Relaxed structures from a DFT study of Na on Ga's site in GaAs (F-43m)

They can include metastable forms, forms that only their symmetry keeps from distorting, and reference structures, such as a clean host or a free molecule. Many lattices were held, and may come from another functional. Learned potentials proposed many of the starting structures, and made any amorphous part.

A supercell with the defect (108 As, 107 Ga and 1 Na atoms, charge -2), relaxed in r2SCAN:
216
Lattice="0 0 -17.0037 17.0042 0 0 0 -17.0043 0" pbc="T T T"
Ga 5.689 -11.316 -17
Ga 11.316 -5.689 -17
Na 0.009 -0.01 -16.997
Ga 2.85 -14.155 -16.947
Ga 14.155 -2.85 -16.946
As 7.082 -15.587 -15.588
As 12.769 -15.59 -15.588
As 9.92 -12.753 -15.585
As 15.589 -12.769 -15.588
As 4.288 -12.715 -15.587
As 1.416 -9.921 -15.587
As 7.096 -9.908 -15.582
As 12.753 -9.92 -15.585
As 4.251 -7.084 -15.586
As 9.908 -7.095 -15.582
As 15.587 -7.082 -15.588
As 7.083 -4.25 -15.586
As 12.714 -4.288 -15.587
As 1.413 -4.233 -15.591
As 4.232 -1.413 -15.591
As 9.921 -1.416 -15.587
As 1.504 -15.493 -15.499
As 15.493 -1.504 -15.498
Ga 2.846 -16.946 -14.158
Ga 0.056 -14.154 -14.154
Ga 5.667 -14.167 -14.166
Ga 11.349 -14.183 -14.182
Ga 2.838 -11.337 -14.166
Ga 8.505 -11.338 -14.169
Ga 14.183 -11.349 -14.181
Ga 0 -8.502 -14.171
Ga 5.665 -8.499 -14.169
Ga 11.339 -8.505 -14.169
Ga 2.82 -5.654 -14.184
Ga 8.499 -5.665 -14.169
Ga 14.167 -5.667 -14.166
Ga 5.653 -2.82 -14.183
Ga 11.336 -2.838 -14.166
Ga 16.946 -2.847 -14.157
Ga 14.154 -0.057 -14.153
Ga 8.502 0 -14.171
As 9.919 -15.586 -12.752
As 15.589 -15.589 -12.77
As 7.088 -12.75 -12.75
As 12.756 -12.756 -12.756
As 4.253 -9.915 -12.751
As 9.92 -9.92 -12.751
As 15.586 -9.919 -12.752
As 1.418 -7.084 -12.753
As 7.083 -7.083 -12.752
As 12.75 -7.088 -12.75
As 9.915 -4.253 -12.75
As 4.247 -4.247 -12.757
As 1.413 -1.413 -12.771
As 7.083 -1.417 -12.753
As 4.287 -15.587 -12.717
As 1.417 -12.715 -12.715
As 15.587 -4.288 -12.716
As 12.714 -1.417 -12.715
Ga 2.821 -2.82 -11.351
Ga 0 0 -11.353
Ga 5.688 -16.999 -11.316
Ga 2.838 -14.167 -11.337
Ga 8.505 -14.169 -11.338
Ga 14.183 -14.182 -11.348
Ga 0.004 -11.316 -11.314
Ga 5.668 -11.336 -11.336
Ga 11.341 -11.341 -11.34
Ga 2.835 -8.499 -11.339
Ga 8.502 -8.502 -11.337
Ga 14.17 -8.505 -11.338
Ga 5.663 -5.663 -11.341
Ga 11.336 -5.668 -11.336
Ga 17 -5.688 -11.316
Ga 8.499 -2.834 -11.339
Ga 14.167 -2.838 -11.337
Ga 11.316 -0.003 -11.315
As 1.416 -15.587 -9.922
As 7.096 -15.582 -9.908
As 12.753 -15.586 -9.919
As 4.253 -12.75 -9.916
As 9.921 -12.752 -9.92
As 15.586 -12.753 -9.919
As 1.422 -9.907 -9.908
As 7.086 -9.918 -9.918
As 12.752 -9.92 -9.919
As 4.252 -7.083 -9.921
As 9.918 -7.086 -9.918
As 15.583 -7.095 -9.908
As 1.418 -4.25 -9.921
As 7.083 -4.252 -9.921
As 12.75 -4.253 -9.916
As 4.251 -1.417 -9.921
As 9.908 -1.421 -9.909
As 15.587 -1.416 -9.922
Ga 0 -14.172 -8.501
Ga 5.666 -14.169 -8.499
Ga 11.339 -14.17 -8.504
Ga 2.835 -11.339 -8.499
Ga 8.503 -11.337 -8.501
Ga 14.17 -11.339 -8.503
Ga -0.001 -8.502 -8.501
Ga 5.667 -8.502 -8.502
Ga 11.337 -8.502 -8.501
Ga 2.834 -5.665 -8.505
Ga 8.502 -5.667 -8.502
Ga 14.169 -5.666 -8.499
Ga 0 -2.832 -8.502
Ga 5.665 -2.834 -8.505
Ga 11.339 -2.835 -8.499
Ga 2.832 0 -8.502
Ga 8.503 0.001 -8.501
Ga 14.172 0 -8.501
As 4.251 -15.586 -7.085
As 9.91 -15.583 -7.094
As 15.588 -15.588 -7.082
As 1.418 -12.753 -7.084
As 7.084 -12.752 -7.083
As 12.751 -12.751 -7.087
As 4.253 -9.92 -7.084
As 9.919 -9.919 -7.085
As 15.584 -9.909 -7.094
As 1.422 -7.095 -7.096
As 7.086 -7.086 -7.086
As 12.752 -7.084 -7.084
As 4.253 -4.253 -7.089
As 9.92 -4.252 -7.084
As 15.586 -4.251 -7.085
As 1.416 -1.416 -7.083
As 7.096 -1.421 -7.096
As 12.753 -1.418 -7.084
Ga 11.318 -17.001 -5.686
Ga 2.822 -14.183 -5.655
Ga 8.5 -14.17 -5.665
Ga 14.168 -14.168 -5.665
Ga 5.664 -11.341 -5.663
Ga 11.337 -11.337 -5.667
Ga 17.001 -11.318 -5.687
Ga 2.835 -8.505 -5.665
Ga 8.503 -8.502 -5.667
Ga 14.17 -8.5 -5.665
Ga 0.003 -5.689 -5.688
Ga 5.668 -5.668 -5.668
Ga 11.341 -5.664 -5.663
Ga 2.838 -2.838 -5.668
Ga 8.505 -2.835 -5.665
Ga 14.183 -2.822 -5.654
Ga 0.001 -0.001 -5.65
Ga 5.689 -0.003 -5.688
As 7.085 -15.586 -4.251
As 12.718 -15.588 -4.286
As 9.917 -12.751 -4.253
As 15.588 -12.718 -4.286
As 1.419 -9.92 -4.251
As 7.085 -9.92 -4.252
As 12.751 -9.917 -4.253
As 4.254 -7.088 -4.254
As 9.921 -7.084 -4.252
As 15.586 -7.085 -4.251
As 1.417 -4.288 -4.29
As 7.088 -4.253 -4.254
As 4.289 -1.417 -4.29
As 9.92 -1.418 -4.251
As 1.416 -15.59 -4.235
As 4.248 -12.756 -4.248
As 12.756 -4.248 -4.248
As 15.59 -1.415 -4.234
Ga 2.851 -0.057 -2.851
Ga 14.159 -16.949 -2.845
Ga 5.656 -14.182 -2.821
Ga 11.339 -14.168 -2.836
Ga 16.95 -14.158 -2.846
Ga 2.823 -11.349 -2.821
Ga 8.501 -11.339 -2.834
Ga 14.168 -11.339 -2.836
Ga 0 -8.503 -2.832
Ga 5.666 -8.505 -2.835
Ga 11.339 -8.5 -2.834
Ga 2.838 -5.667 -2.838
Ga 8.505 -5.666 -2.835
Ga 14.183 -5.655 -2.821
Ga 0.058 -2.85 -2.849
Ga 5.667 -2.838 -2.838
Ga 11.35 -2.822 -2.821
Ga 8.503 0 -2.832
As 15.502 -15.501 -1.502
As 1.507 -1.505 -1.512
As 4.234 -15.589 -1.415
As 9.922 -15.588 -1.416
As 1.416 -12.77 -1.415
As 7.085 -12.753 -1.418
As 12.718 -12.718 -1.416
As 4.252 -9.919 -1.418
As 9.91 -9.909 -1.421
As 15.588 -9.922 -1.416
As 1.416 -7.082 -1.417
As 7.096 -7.095 -1.421
As 12.753 -7.085 -1.418
As 4.288 -4.288 -1.417
As 9.919 -4.251 -1.418
As 15.59 -4.233 -1.415
As 7.082 -1.416 -1.417
As 12.77 -1.415 -1.414
Ga 14.158 -14.158 -0.054
Ga 2.847 -2.847 -0.058
Ga 8.503 -14.172 0
Ga 0.001 -11.354 0.001
Ga 11.318 -11.318 -0.003
Ga 2.833 -8.502 0
Ga 8.503 -8.502 -0.001
Ga 14.172 -8.503 0
Ga 0 -5.651 0
Ga 5.688 -5.688 -0.004
Ga 8.502 -2.832 0
Ga 5.651 0 0
Ga 11.354 -0.001 0.001
